Relaxed structures from a DFT study of these cases:
- a 2-atom Pt cluster on bare α-Al2O3(0001)
- a single Pt adatom on bare α-Al2O3(0001)
- a 3-atom Pt cluster on bare α-Al2O3(0001)
- a 4-atom Pt cluster on bare α-Al2O3(0001)
- a 5-atom Pt cluster on bare α-Al2O3(0001)
- a 6-atom Pt cluster on bare α-Al2O3(0001)

They can include metastable forms and reference structures, such as a clean host or a free molecule. Learned potentials proposed many of the starting structures, and made any amorphous part.

A slab (Al56O84Pt5), relaxed in PBEsol with the first 35 atoms held:
145
Lattice="12.5758 0 0 -6.2879 10.891 0 0 0 25.3" pbc="T T F"
Al 0.001 0 2
Al 8.085 1.556 2
Al 3.594 3.112 2
Al -0.897 4.668 2
Al 7.187 6.224 2
Al 2.696 7.78 2
Al -1.796 9.336 2
O 11.002 0.59 2.137
O 1.299 1.069 2.137
O 3.871 1.453 2.137
O 6.511 2.146 2.137
O 9.383 2.625 2.137
O -0.621 3.009 2.137
O 2.019 3.702 2.137
O 4.892 4.181 2.137
O 7.464 4.565 2.137
O -2.472 5.258 2.137
O 0.401 5.737 2.137
O 2.972 6.121 2.137
O 5.612 6.814 2.137
O -4.091 7.293 2.137
O -1.519 7.677 2.137
O 1.121 8.369 2.137
O 3.994 8.848 2.137
O 6.565 9.233 2.137
O -3.37 9.925 2.137
O -0.498 10.404 2.137
O 2.074 10.789 2.137
Al 5.39 1.038 3.002
Al 0.899 2.593 3.002
Al 8.984 4.149 3.002
Al 4.492 5.705 3.002
Al 0.001 7.261 3.002
Al -4.49 8.817 3.002
Al 3.594 10.373 3.002
Al 2.701 0.522 3.285
Al 10.776 2.078 3.297
Al 6.291 3.631 3.295
Al 1.797 5.186 3.291
Al -2.696 6.737 3.297
Al 5.387 8.293 3.3
Al 0.901 9.857 3.299
O 4.275 0.044 4.28
O 6.801 0.551 4.298
O 9.603 0.924 4.309
O -0.231 1.629 4.287
O 2.287 2.106 4.258
O 5.118 2.486 4.258
O 7.879 3.18 4.292
O 10.375 3.673 4.29
O 0.595 4.051 4.281
O 3.384 4.742 4.261
O 5.898 5.229 4.287
O 8.691 5.618 4.312
O -1.119 6.289 4.292
O 1.395 6.788 4.295
O 4.212 7.166 4.291
O 6.976 7.844 4.301
O -3.083 8.341 4.291
O -0.275 8.709 4.293
O 2.484 9.394 4.313
O 5.011 9.883 4.33
O -4.792 10.257 4.291
Al 3.601 3.112 5.12
Al -0.008 0.034 5.189
Al 8.094 1.563 5.211
Al -0.917 4.663 5.184
Al 7.167 6.215 5.222
Al 2.703 7.774 5.2
Al -1.772 9.333 5.188
Al -4.489 8.807 5.518
Al 5.422 1.04 5.621
Al 0.888 2.599 5.612
Al 8.973 4.145 5.617
Al 4.506 5.703 5.626
Al -0.001 7.266 5.59
Al 3.593 10.36 5.634
O 1.084 0.931 6.431
O 3.874 1.663 6.373
O 2.212 3.623 6.369
O 4.713 4.062 6.447
O 2.964 6.35 6.449
O 8.368 0.086 6.536
O 11.197 0.457 6.534
O 6.717 2.041 6.475
O 9.214 2.533 6.527
O -0.614 3.227 6.508
O 7.47 4.781 6.519
O -2.304 5.145 6.508
O 0.207 5.638 6.492
O 5.797 6.7 6.491
O -1.496 7.875 6.507
O 3.817 8.741 6.548
O -3.239 9.801 6.501
O -0.709 10.292 6.498
O 8.304 7.271 6.561
O 1.266 8.228 6.568
O 6.701 9.382 6.669
Al 2.7 0.575 7.311
Al 1.815 5.164 7.297
Al 6.257 3.61 7.527
Al -2.697 6.735 7.542
Al 10.803 2.076 7.559
Al 5.359 8.219 7.616
Al 0.872 9.879 7.564
Al 3.628 3.091 7.675
Al -0.002 0.036 7.848
Al 8.045 1.547 7.816
Al -0.904 4.641 7.786
Al 2.715 7.735 7.825
Al -1.792 9.347 7.795
Al 7.117 6.175 7.856
Al -4.545 8.772 8.182
O 2.392 2.027 8.345
O 3.201 4.679 8.491
O 4.085 0.049 8.588
O 5.09 2.643 8.58
O 0.659 4.171 8.626
O -2.946 8.256 8.61
O 6.892 0.469 8.68
O 9.601 1.137 8.675
O -0.338 1.559 8.719
O 7.66 3.073 8.686
O -2.005 3.553 8.693
O 5.988 5.078 8.672
O 8.695 5.799 8.661
O -1.294 6.167 8.662
O 1.554 6.587 8.676
Al -0.016 7.276 8.679
O 4.195 7.257 8.709
O 6.769 7.715 8.692
O -0.301 8.943 8.704
O 2.273 9.265 8.698
O 5.169 9.775 8.691
O -4.706 10.479 8.695
Al 8.976 4.134 8.772
Al 3.575 10.354 8.788
Al 5.378 1.097 9.327
Al 1.023 2.506 9.274
Al 4.483 5.634 9.343
Pt 1.872 4.78 10.217
Pt 2.808 0.234 10.332
Pt 2.986 2.693 11.101
Pt 4.726 0.994 11.68
Pt 3.853 5.017 11.656

A slab (Al56O84Pt5), relaxed in rev-vdW-DF2 with the first 35 atoms held:
145
Lattice="12.5758 0 0 -6.2879 10.891 0 0 0 25.3" pbc="T T F"
Al 0.001 0 2
Al 8.085 1.556 2
Al 3.594 3.112 2
Al -0.897 4.668 2
Al 7.187 6.224 2
Al 2.696 7.78 2
Al -1.796 9.336 2
O 11.002 0.59 2.137
O 1.299 1.069 2.137
O 3.871 1.453 2.137
O 6.511 2.146 2.137
O 9.383 2.625 2.137
O -0.621 3.009 2.137
O 2.019 3.702 2.137
O 4.892 4.181 2.137
O 7.464 4.565 2.137
O -2.472 5.258 2.137
O 0.401 5.737 2.137
O 2.972 6.121 2.137
O 5.612 6.814 2.137
O -4.091 7.293 2.137
O -1.519 7.677 2.137
O 1.121 8.369 2.137
O 3.994 8.848 2.137
O 6.565 9.233 2.137
O -3.37 9.925 2.137
O -0.498 10.404 2.137
O 2.074 10.789 2.137
Al 5.39 1.038 3.002
Al 0.899 2.593 3.002
Al 8.984 4.149 3.002
Al 4.492 5.705 3.002
Al 0.001 7.261 3.002
Al -4.49 8.817 3.002
Al 3.594 10.373 3.002
Al 2.7 0.521 3.293
Al 10.776 2.078 3.305
Al 6.292 3.631 3.302
Al 1.797 5.186 3.298
Al -2.695 6.737 3.305
Al 5.387 8.293 3.308
Al 0.902 9.857 3.307
O 4.274 0.045 4.29
O 6.8 0.551 4.308
O 9.605 0.925 4.317
O -0.231 1.628 4.297
O 2.289 2.106 4.269
O 5.117 2.488 4.269
O 7.878 3.178 4.302
O 10.378 3.672 4.3
O 0.596 4.051 4.291
O 3.381 4.74 4.272
O 5.897 5.228 4.297
O 8.693 5.617 4.321
O -1.119 6.291 4.301
O 1.397 6.787 4.305
O 4.211 7.166 4.299
O 6.974 7.843 4.313
O -3.085 8.34 4.301
O -0.276 8.712 4.303
O 2.485 9.395 4.318
O 5.014 9.882 4.34
O -4.792 10.259 4.304
Al 3.6 3.111 5.136
Al -0.007 0.034 5.202
Al 8.095 1.56 5.22
Al -0.915 4.667 5.194
Al 7.168 6.212 5.232
Al 2.703 7.776 5.21
Al -1.775 9.333 5.199
Al -4.491 8.806 5.541
Al 5.422 1.04 5.635
Al 0.886 2.599 5.627
Al 8.975 4.144 5.637
Al 4.505 5.703 5.64
Al 0 7.269 5.613
Al 3.593 10.36 5.653
O 3.874 1.663 6.397
O 2.208 3.619 6.397
O 8.367 0.088 6.548
O 1.088 0.934 6.455
O 6.714 2.046 6.494
O 9.216 2.526 6.541
O -0.616 3.222 6.529
O 4.709 4.066 6.471
O 7.466 4.778 6.535
O -2.299 5.149 6.523
O 0.21 5.634 6.507
O 2.961 6.345 6.469
O 5.794 6.7 6.509
O -1.503 7.878 6.52
O -3.237 9.807 6.52
O -0.705 10.294 6.517
O 11.199 0.459 6.551
O 8.304 7.264 6.58
O 1.276 8.24 6.574
O 3.819 8.737 6.561
O 6.693 9.379 6.69
Al 2.702 0.576 7.34
Al 1.813 5.166 7.323
Al 6.258 3.609 7.547
Al 10.798 2.074 7.574
Al -2.695 6.733 7.554
Al 5.353 8.219 7.629
Al 0.878 9.877 7.575
Al 3.626 3.093 7.705
Al 8.05 1.546 7.834
Al -0.906 4.643 7.805
Al 2.71 7.74 7.842
Al -1.79 9.348 7.812
Al -0.008 0.034 7.869
Al 7.118 6.168 7.872
Al -4.55 8.769 8.25
O 2.399 2.024 8.396
O 3.197 4.678 8.535
O 4.091 0.047 8.62
O 5.09 2.641 8.611
O -2.943 8.256 8.638
O 6.899 0.467 8.701
O 9.601 1.131 8.705
O -0.341 1.556 8.745
O 7.668 3.072 8.715
O -2.01 3.556 8.719
O 0.654 4.174 8.657
O 5.99 5.076 8.698
O 8.695 5.793 8.687
O -1.293 6.167 8.693
O 1.546 6.601 8.702
O 4.189 7.258 8.729
O 6.761 7.705 8.72
O -0.3 8.941 8.729
O 2.278 9.269 8.728
O 5.163 9.776 8.724
O -4.713 10.476 8.726
Al -0.024 7.277 8.821
Al 8.976 4.135 8.882
Al 3.576 10.354 8.899
Al 1.014 2.51 9.293
Al 5.39 1.093 9.351
Al 4.487 5.64 9.37
Pt 1.855 4.785 10.289
Pt 2.811 0.194 10.407
Pt 2.988 2.683 11.178
Pt 4.768 0.976 11.727
Pt 3.871 5.041 11.708

A slab (Al56O84Pt5), relaxed in PBEsol with the first 35 atoms held:
145
Lattice="12.5758 0 0 -6.2879 10.891 0 0 0 25.3" pbc="T T F"
Al 0.001 0 2
Al 8.085 1.556 2
Al 3.594 3.112 2
Al -0.897 4.668 2
Al 7.187 6.224 2
Al 2.696 7.78 2
Al -1.796 9.336 2
O 11.002 0.59 2.137
O 1.299 1.069 2.137
O 3.871 1.453 2.137
O 6.511 2.146 2.137
O 9.383 2.625 2.137
O -0.621 3.009 2.137
O 2.019 3.702 2.137
O 4.892 4.181 2.137
O 7.464 4.565 2.137
O -2.472 5.258 2.137
O 0.401 5.737 2.137
O 2.972 6.121 2.137
O 5.612 6.814 2.137
O -4.091 7.293 2.137
O -1.519 7.677 2.137
O 1.121 8.369 2.137
O 3.994 8.848 2.137
O 6.565 9.233 2.137
O -3.37 9.925 2.137
O -0.498 10.404 2.137
O 2.074 10.789 2.137
Al 5.39 1.038 3.002
Al 0.899 2.593 3.002
Al 8.984 4.149 3.002
Al 4.492 5.705 3.002
Al 0.001 7.261 3.002
Al -4.49 8.817 3.002
Al 3.594 10.373 3.002
Al 2.697 0.519 3.295
Al 10.778 2.075 3.298
Al 6.289 3.63 3.297
Al 1.798 5.184 3.293
Al -2.693 6.743 3.3
Al 5.394 8.299 3.287
Al 0.896 9.857 3.292
O 4.278 0.065 4.289
O 6.79 0.56 4.293
O 9.593 0.939 4.302
O -0.216 1.627 4.289
O 2.301 2.116 4.291
O 5.108 2.484 4.287
O 7.873 3.173 4.303
O 10.388 3.67 4.307
O 0.612 4.049 4.299
O 3.378 4.725 4.287
O 5.899 5.218 4.283
O 8.707 5.597 4.299
O -1.116 6.287 4.308
O 1.385 6.783 4.275
O 4.21 7.152 4.272
O 6.981 7.846 4.281
O -3.089 8.336 4.295
O -0.29 8.714 4.302
O 2.469 9.407 4.271
O 4.993 9.901 4.277
O -4.771 10.273 4.286
Al 2.686 7.778 5.11
Al 0.001 0.003 5.166
Al 8.074 1.554 5.208
Al 3.604 3.106 5.191
Al -0.894 4.669 5.206
Al 7.196 6.221 5.171
Al -1.802 9.343 5.194
Al 5.394 1.041 5.596
Al 0.9 2.594 5.593
Al 8.991 4.139 5.613
Al 4.491 5.685 5.616
Al -0.015 7.27 5.622
Al -4.475 8.814 5.615
Al 3.587 10.402 5.612
O 2.93 6.333 6.423
O 5.831 6.699 6.421
O 3.804 8.751 6.406
O 8.359 0.094 6.498
O 11.196 0.472 6.495
O 1.121 0.979 6.492
O 3.891 1.657 6.504
O 6.679 2.022 6.524
O 9.21 2.518 6.527
O -0.592 3.216 6.528
O 2.192 3.585 6.495
O 4.712 4.065 6.476
O 7.483 4.757 6.518
O -2.296 5.149 6.532
O 0.23 5.662 6.53
O 8.291 7.197 6.521
O -1.531 7.89 6.518
O 1.3 8.273 6.495
O 6.564 9.446 6.455
O -3.187 9.822 6.488
O -0.684 10.317 6.509
Al 5.38 8.28 7.286
Al 2.703 0.525 7.496
Al 10.778 2.041 7.541
Al 6.278 3.641 7.535
Al 1.833 5.171 7.47
Al -2.713 6.764 7.538
Al 0.889 9.857 7.488
Al 2.747 7.786 7.632
Al 0.004 0.001 7.751
Al 8.116 1.521 7.816
Al 3.614 3.144 7.795
Al -0.891 4.687 7.809
Al 7.165 6.197 7.774
Al -1.823 9.333 7.791
O 4.289 7.278 8.402
O 2.485 2.016 8.645
O 3.217 4.691 8.608
O 6.792 7.798 8.626
O 5.139 9.742 8.611
O -4.77 10.485 8.625
O 6.984 0.415 8.676
Al 5.401 1.035 8.709
O 9.63 1.063 8.676
O -0.394 1.504 8.67
Al 0.899 2.609 8.708
O 5.118 2.707 8.678
O 7.685 3.06 8.672
O -2.004 3.552 8.677
Al 8.982 4.149 8.747
O 0.648 4.295 8.671
O 6.03 5.141 8.657
O 8.691 5.824 8.678
O -1.288 6.215 8.701
O 1.62 6.748 8.714
O -2.946 8.247 8.712
O -0.279 8.934 8.652
O 2.346 9.271 8.681
O -2.207 10.86 8.665
Al -0.006 7.296 8.977
Al -4.488 8.877 9.095
Al 4.485 5.726 9.222
Al 3.6 10.382 9.364
Pt 5.691 8.539 10.245
Pt 2.505 7.87 10.335
Pt 3.663 6.043 11.527
Pt 3.877 9.466 11.634
Pt 5.59 7.282 12.343

A slab (Al56O84Pt5), relaxed in rev-vdW-DF2 with the first 35 atoms held:
145
Lattice="12.5758 0 0 -6.2879 10.891 0 0 0 25.3" pbc="T T F"
Al 0.001 0 2
Al 8.085 1.556 2
Al 3.594 3.112 2
Al -0.897 4.668 2
Al 7.187 6.224 2
Al 2.696 7.78 2
Al -1.796 9.336 2
O 11.002 0.59 2.137
O 1.299 1.069 2.137
O 3.871 1.453 2.137
O 6.511 2.146 2.137
O 9.383 2.625 2.137
O -0.621 3.009 2.137
O 2.019 3.702 2.137
O 4.892 4.181 2.137
O 7.464 4.565 2.137
O -2.472 5.258 2.137
O 0.401 5.737 2.137
O 2.972 6.121 2.137
O 5.612 6.814 2.137
O -4.091 7.293 2.137
O -1.519 7.677 2.137
O 1.121 8.369 2.137
O 3.994 8.848 2.137
O 6.565 9.233 2.137
O -3.37 9.925 2.137
O -0.498 10.404 2.137
O 2.074 10.789 2.137
Al 5.39 1.038 3.002
Al 0.899 2.593 3.002
Al 8.984 4.149 3.002
Al 4.492 5.705 3.002
Al 0.001 7.261 3.002
Al -4.49 8.817 3.002
Al 3.594 10.373 3.002
Al 2.697 0.519 3.303
Al 10.778 2.076 3.306
Al 6.289 3.63 3.305
Al 1.797 5.183 3.301
Al -2.693 6.743 3.308
Al 5.394 8.299 3.294
Al 0.896 9.857 3.3
O 4.277 0.064 4.298
O 6.791 0.56 4.303
O 9.593 0.939 4.311
O -0.218 1.625 4.299
O 2.3 2.115 4.299
O 5.108 2.485 4.297
O 7.872 3.175 4.311
O 10.388 3.67 4.314
O 0.611 4.05 4.308
O 3.377 4.726 4.296
O 5.899 5.219 4.292
O 8.706 5.6 4.308
O -1.116 6.286 4.316
O 1.388 6.783 4.285
O 4.21 7.155 4.282
O 6.98 7.844 4.292
O -3.087 8.336 4.306
O -0.289 8.714 4.31
O 2.469 9.405 4.281
O 4.994 9.9 4.288
O -4.772 10.273 4.295
Al 2.687 7.779 5.126
Al 0.003 0.003 5.18
Al 8.075 1.558 5.217
Al 3.601 3.105 5.2
Al -0.896 4.668 5.216
Al 7.194 6.22 5.185
Al -1.8 9.343 5.205
Al 5.394 1.042 5.62
Al 0.897 2.593 5.615
Al 8.991 4.142 5.634
Al 4.491 5.684 5.63
Al -0.013 7.268 5.638
Al -4.475 8.814 5.631
Al 3.587 10.401 5.628
O 2.935 6.332 6.446
O 5.827 6.701 6.445
O 3.806 8.753 6.431
O 8.359 0.093 6.519
O 11.194 0.474 6.517
O 1.121 0.974 6.508
O 3.884 1.658 6.519
O 6.685 2.028 6.537
O 9.211 2.517 6.54
O -0.602 3.218 6.542
O 2.193 3.587 6.508
O 4.715 4.065 6.495
O 7.479 4.761 6.531
O -2.293 5.154 6.546
O 0.234 5.659 6.548
O 8.293 7.197 6.542
O -1.529 7.888 6.535
O 1.301 8.273 6.513
O 6.564 9.443 6.477
O -3.187 9.823 6.509
O -0.681 10.312 6.523
Al 5.378 8.28 7.317
Al 2.702 0.526 7.511
Al 6.281 3.64 7.547
Al 1.832 5.167 7.486
Al 0.889 9.857 7.507
Al 10.778 2.047 7.555
Al -2.709 6.761 7.554
Al 2.743 7.785 7.66
Al 0.006 0.002 7.774
Al 8.114 1.527 7.833
Al 3.612 3.139 7.811
Al -0.891 4.685 7.828
Al 7.167 6.198 7.798
Al -1.817 9.334 7.811
O 4.282 7.281 8.446
O 3.216 4.686 8.63
O 5.139 9.748 8.646
O 6.982 0.422 8.706
O 9.628 1.071 8.699
O -0.39 1.508 8.7
O 2.483 2.018 8.678
O 5.117 2.703 8.704
O 7.69 3.064 8.703
O -2.008 3.558 8.709
O 0.645 4.286 8.701
O 6.031 5.14 8.682
O 8.692 5.82 8.71
O -1.283 6.213 8.728
O 1.614 6.748 8.739
O 6.797 7.798 8.658
O -2.941 8.248 8.735
O -0.277 8.929 8.678
O 2.35 9.274 8.708
O -4.767 10.481 8.65
O -2.201 10.861 8.695
Al 5.401 1.036 8.836
Al 0.902 2.606 8.831
Al 8.982 4.15 8.865
Al -0.009 7.296 9.044
Al -4.48 8.876 9.138
Al 4.484 5.718 9.248
Al 3.599 10.389 9.384
Pt 5.705 8.544 10.309
Pt 2.483 7.865 10.403
Pt 3.678 6.01 11.572
Pt 3.862 9.507 11.68
Pt 5.644 7.222 12.39

A slab (Al56O84Pt6, net moment 2 μB), relaxed in r2SCAN+rVV10 with the first 35 atoms held:
146
Lattice="12.5758 0 0 -6.2879 10.891 0 0 0 25.3" pbc="T T F"
Al 0.001 0 2
Al 8.085 1.556 2
Al 3.594 3.112 2
Al -0.897 4.668 2
Al 7.187 6.224 2
Al 2.696 7.78 2
Al -1.796 9.336 2
O 11.002 0.59 2.137
O 1.299 1.069 2.137
O 3.871 1.453 2.137
O 6.511 2.146 2.137
O 9.383 2.625 2.137
O -0.621 3.009 2.137
O 2.019 3.702 2.137
O 4.892 4.181 2.137
O 7.464 4.565 2.137
O -2.472 5.258 2.137
O 0.401 5.737 2.137
O 2.972 6.121 2.137
O 5.612 6.814 2.137
O -4.091 7.293 2.137
O -1.519 7.677 2.137
O 1.121 8.369 2.137
O 3.994 8.848 2.137
O 6.565 9.233 2.137
O -3.37 9.925 2.137
O -0.498 10.404 2.137
O 2.074 10.789 2.137
Al 5.39 1.038 3.002
Al 0.899 2.593 3.002
Al 8.984 4.149 3.002
Al 4.492 5.705 3.002
Al 0.001 7.261 3.002
Al -4.49 8.817 3.002
Al 3.594 10.373 3.002
Al 2.691 0.52 3.279
Al 10.78 2.075 3.279
Al 6.292 3.636 3.287
Al 1.799 5.19 3.287
Al -2.699 6.739 3.285
Al 5.39 8.295 3.286
Al 0.904 9.851 3.287
O 4.287 0.059 4.29
O 6.789 0.561 4.29
O 9.593 0.931 4.266
O -0.209 1.625 4.26
O 2.319 2.125 4.285
O 5.098 2.489 4.289
O 7.857 3.163 4.292
O 10.378 3.679 4.273
O 0.622 4.056 4.28
O 3.374 4.738 4.283
O 5.889 5.225 4.281
O 8.693 5.593 4.282
O -1.113 6.301 4.285
O 1.4 6.8 4.293
O 4.203 7.153 4.282
O 6.971 7.832 4.286
O -3.092 8.325 4.276
O -0.29 8.737 4.309
O 2.474 9.396 4.288
O 4.992 9.885 4.262
O -4.77 10.261 4.261
Al 6.291 10.881 5.125
Al 8.106 1.542 5.17
Al 3.595 3.145 5.189
Al -0.901 4.682 5.155
Al 7.182 6.212 5.188
Al 2.706 7.78 5.197
Al -1.825 9.314 5.174
Al 5.395 1.044 5.521
Al 0.907 2.606 5.598
Al 8.973 4.163 5.606
Al 4.493 5.72 5.598
Al 0.014 7.283 5.605
Al -4.508 8.782 5.612
Al 3.589 10.347 5.61
O 11.189 0.483 6.393
O 1.13 0.953 6.395
O -0.632 3.252 6.408
O 6.565 9.45 6.447
O -3.174 9.801 6.423
O 8.383 0.127 6.481
O 3.894 1.639 6.507
O 6.632 2.012 6.525
O 9.198 2.516 6.45
O 2.213 3.565 6.504
O 4.695 4.097 6.483
O 7.457 4.771 6.477
O -2.294 5.146 6.496
O 0.225 5.66 6.481
O 2.983 6.325 6.502
O 5.785 6.704 6.495
O 8.307 7.163 6.473
O -1.499 7.908 6.499
O 1.296 8.286 6.52
O 3.815 8.731 6.467
O -0.695 10.427 6.614
Al 2.661 0.479 7.29
Al 10.824 2.058 7.28
Al 6.278 3.658 7.499
Al 1.797 5.186 7.504
Al -2.72 6.738 7.512
Al 5.406 8.323 7.503
Al 0.966 9.869 7.571
Al -0.872 4.684 7.726
Al 6.26 10.89 7.688
Al 8.105 1.557 7.762
Al 3.561 3.118 7.808
Al 7.197 6.241 7.777
Al 2.723 7.822 7.794
Al -1.834 9.31 7.799
Al 5.424 1.019 8.251
O -0.345 1.583 8.423
O -4.739 10.405 8.49
O 4.033 0.02 8.61
O 6.995 0.466 8.642
O 9.65 1.136 8.613
O 5.096 2.669 8.588
O 7.7 3.091 8.594
O -2.039 3.546 8.593
O 0.617 4.226 8.585
O 6.068 5.125 8.646
O -1.294 6.186 8.636
O 1.585 6.692 8.642
O 6.813 7.774 8.616
O -2.975 8.23 8.622
O 5.154 9.826 8.582
O 2.377 1.996 8.705
O 3.189 4.639 8.664
O 8.706 5.772 8.671
O 4.232 7.378 8.656
O -0.288 8.931 8.658
O 2.377 9.355 8.67
Al 4.492 5.716 8.773
Al 0.003 7.268 8.776
Al 8.953 4.133 9.041
Al 0.779 2.635 9.243
Al -4.51 8.777 9.231
Al 3.663 10.36 9.279
Pt 2.454 0.485 10.216
Pt 10.472 2.221 10.235
Pt 0.227 0.298 11.424
Pt -0.049 2.758 11.544
Pt 10.311 0.195 11.621
Pt -4.38 9.37 11.595

A slab (Al56O84Pt6), relaxed in r2SCAN+rVV10 with the first 35 atoms held:
146
Lattice="12.5758 0 0 -6.2879 10.891 0 0 0 25.3" pbc="T T F"
Al 0.001 0 2
Al 8.085 1.556 2
Al 3.594 3.112 2
Al -0.897 4.668 2
Al 7.187 6.224 2
Al 2.696 7.78 2
Al -1.796 9.336 2
O 11.002 0.59 2.137
O 1.299 1.069 2.137
O 3.871 1.453 2.137
O 6.511 2.146 2.137
O 9.383 2.625 2.137
O -0.621 3.009 2.137
O 2.019 3.702 2.137
O 4.892 4.181 2.137
O 7.464 4.565 2.137
O -2.472 5.258 2.137
O 0.401 5.737 2.137
O 2.972 6.121 2.137
O 5.612 6.814 2.137
O -4.091 7.293 2.137
O -1.519 7.677 2.137
O 1.121 8.369 2.137
O 3.994 8.848 2.137
O 6.565 9.233 2.137
O -3.37 9.925 2.137
O -0.498 10.404 2.137
O 2.074 10.789 2.137
Al 5.39 1.038 3.002
Al 0.899 2.593 3.002
Al 8.984 4.149 3.002
Al 4.492 5.705 3.002
Al 0.001 7.261 3.002
Al -4.49 8.817 3.002
Al 3.594 10.373 3.002
Al 2.695 0.516 3.288
Al 10.784 2.076 3.283
Al 6.287 3.634 3.275
Al 1.798 5.189 3.284
Al -2.693 6.743 3.287
Al 5.389 8.299 3.29
Al 0.897 9.85 3.284
O 4.274 0.055 4.291
O 6.789 0.549 4.267
O 9.601 0.929 4.275
O -0.215 1.614 4.288
O 2.295 2.112 4.278
O 5.1 2.483 4.27
O 7.873 3.177 4.268
O 10.388 3.671 4.284
O 0.612 4.045 4.281
O 3.37 4.733 4.271
O 5.89 5.233 4.272
O 8.7 5.608 4.275
O -1.109 6.29 4.278
O 1.399 6.788 4.278
O 4.206 7.16 4.284
O 6.972 7.851 4.287
O -3.09 8.341 4.293
O -0.288 8.712 4.284
O 2.481 9.399 4.29
O 4.997 9.897 4.295
O -4.778 10.271 4.296
Al 8.088 1.547 5.107
Al 3.586 3.112 5.147
Al 0.002 0 5.191
Al -0.89 4.679 5.175
Al 7.184 6.234 5.16
Al 2.691 7.775 5.18
Al -1.791 9.323 5.191
Al 5.365 1.013 5.599
Al 0.901 2.591 5.585
Al 9.01 4.163 5.599
Al 4.479 5.73 5.604
Al -0.001 7.259 5.587
Al -4.488 8.822 5.603
Al 3.597 10.359 5.609
O 6.697 2.034 6.401
O 4.695 4.069 6.406
O 7.463 4.792 6.412
O 8.355 0.11 6.471
O 11.158 0.488 6.505
O 1.109 0.983 6.505
O 3.87 1.674 6.471
O 9.189 2.51 6.457
O -0.605 3.218 6.468
O 2.189 3.592 6.474
O -2.276 5.164 6.452
O 0.221 5.649 6.488
O 2.964 6.338 6.459
O 5.801 6.69 6.487
O 8.306 7.198 6.496
O -1.499 7.883 6.501
O 1.29 8.255 6.486
O 3.815 8.737 6.487
O 6.57 9.44 6.509
O -3.189 9.82 6.503
O -0.668 10.304 6.484
Al 6.278 3.643 7.194
Al 10.788 2.111 7.444
Al 2.725 0.529 7.509
Al 1.814 5.192 7.483
Al -2.701 6.718 7.504
Al 5.377 8.265 7.513
Al 0.906 9.838 7.46
Al 8.051 1.581 7.632
Al 3.585 3.129 7.724
Al -0.916 4.669 7.757
Al 7.208 6.209 7.755
Al 2.72 7.757 7.763
Al -1.787 9.358 7.782
Al 6.274 10.887 7.781
O 5.168 2.62 8.51
O 7.658 3.185 8.511
O 4.139 0 8.646
O -0.424 1.532 8.639
O 2.492 2.023 8.642
O 10.507 3.557 8.554
O 0.616 4.247 8.618
O 3.237 4.654 8.583
O 5.971 5.093 8.551
O 8.697 5.736 8.624
O -1.3 6.186 8.644
O 1.58 6.67 8.637
O 4.217 7.327 8.648
O 6.791 7.722 8.646
O -2.913 8.227 8.638
O -0.261 8.937 8.643
O 2.3 9.301 8.61
O -4.766 10.476 8.644
O 6.985 0.493 8.653
O 9.544 1.127 8.657
Al 0.001 7.265 8.735
O 5.145 9.788 8.665
Al 0.898 2.589 8.751
Al -4.493 8.81 8.777
Al 3.577 10.34 8.994
Al 9.035 4.147 9.249
Al 5.394 0.986 9.288
Al 4.421 5.728 9.256
Pt 6.162 3.645 10.023
Pt 8.242 1.274 10.358
Pt 6.107 1.695 11.547
Pt 9.339 3.201 11.499
Pt 4.75 4.94 11.577
Pt 7.288 4.524 11.971
